Relaxed structures from a DFT study of gaseous SbH3; name: antimony trihydride

They can include metastable forms and fragments. An ion may have rearranged or come apart. Learned potentials proposed many of the starting structures.

The neutral form of SbH3 (3 H and 1 Sb atoms, singlet), relaxed in ωB97X-D3(BJ):
4
pbc="F F F"
Sb 0.159 0.495 0.481
H 1.316 -0.287 -0.487
H -0.865 0.767 -0.848
H -0.61 -0.974 0.855

The cation of SbH3 (3 H and 1 Sb atoms, charge +1, doublet), relaxed in ωB97X-D3(BJ):
4
pbc="F F F"
Sb 0.069 0.295 0.264
H 1.524 -0.181 -0.399
H -0.948 0.869 -0.929
H -0.645 -0.982 1.065

The anion of SbH3 (3 H and 1 Sb atoms, charge -1, doublet), relaxed in ωB97X-D3(BJ):
4
pbc="F F F"
Sb 0.014 0.443 0.444
H 0.941 -0.499 -0.648
H -0.66 1.249 -1.108
H -0.295 -1.193 1.312
